Relaxed crystal structures

Ti3GaO (Cmcm), relaxed in LDA:
{"group": "Cmcm", "cell": {"a": 3.068, "b": 10.269, "c": 8.112}, "sites": [["Ti", "4c", 0, 0.0416, 0.25], ["Ti", "8f", 0, 0.3715, 0.0399], ["Ga", "4c", 0, 0.7477, 0.25], ["O", "4a", 0, 0, 0]]}

Ti3SnO (Cmcm), relaxed in LDA:
{"group": "Cmcm", "cell": {"a": 3.111, "b": 10.98, "c": 8.265}, "sites": [["Ti", "4c", 0, 0.0288, 0.25], ["Ti", "8f", 0, 0.3821, 0.0358], ["Sn", "4c", 0, 0.7446, 0.25], ["O", "4a", 0, 0, 0]]}
